Relaxed crystal structures

Mg2WO5 (Cmcm), relaxed in r2SCAN:
{"group": "Cmcm", "cell": {"a": 3.804, "b": 10.061, "c": 10.006}, "sites": [["Mg", "8f", 0, 0.1426, 0.0576], ["W", "4c", 0, 0.8223, 0.25], ["O", "4c", 0, 0.2838, 0.25], ["O", "8f", 0, 0.0446, 0.6243], ["O", "8f", 0, 0.2995, 0.5947]]}

Ba2SeO5 (I4mm), relaxed in r2SCAN:
{"group": "I4mm", "cell": {"a": 5.99, "c": 7.648}, "sites": [["Ba", "4b", 0, 0.5, 0], ["Se", "2a", 0, 0, 0.2294], ["O", "2a", 0, 0, 0.0107], ["O", "8c", 0.2044, 0.2044, 0.2781]]}

Ba2SeO5 (Fmm2), relaxed in r2SCAN:
{"group": "Fmm2", "cell": {"a": 8.815, "b": 8.167, "c": 7.782}, "sites": [["Ba", "8b", 0.25, 0.25, 0], ["Se", "4a", 0, 0, 0.2345], ["O", "4a", 0, 0, 0.0187], ["O", "8d", 0.2043, 0, 0.2542], ["O", "8c", 0, 0.1962, 0.3174]]}

Mg2TeO5 (C2/c), relaxed in r2SCAN:
{"group": "C2/c", "cell": {"a": 10.36, "b": 5.153, "c": 7.182, "beta": 112.34}, "sites": [["Mg", "8f", 0.1356, 0.4837, 0.2354], ["Te", "4a", 0, 0, 0], ["O", "4e", 0, 0.8192, 0.25], ["O", "8f", 0.0775, 0.3189, 0.4562], ["O", "8f", 0.1778, 0.1403, 0.1425]]}

Mg2TeO5 (Cmcm), relaxed in r2SCAN:
{"group": "Cmcm", "cell": {"a": 3.875, "b": 10.163, "c": 9.893}, "sites": [["Mg", "8f", 0, 0.1382, 0.0672], ["Te", "4c", 0, 0.8198, 0.25], ["O", "4c", 0, 0.2754, 0.25], ["O", "8f", 0, 0.0514, 0.6166], ["O", "8f", 0, 0.304, 0.6011]]}

Mg2WO5 (C2/c), relaxed in r2SCAN:
{"group": "C2/c", "cell": {"a": 10.367, "b": 5.069, "c": 7.201, "beta": 111.77}, "sites": [["Mg", "8f", 0.1347, 0.4916, 0.2333], ["W", "4a", 0, 0, 0], ["O", "4e", 0, 0.8252, 0.25], ["O", "8f", 0.0768, 0.3182, 0.4504], ["O", "8f", 0.1775, 0.139, 0.1424]]}
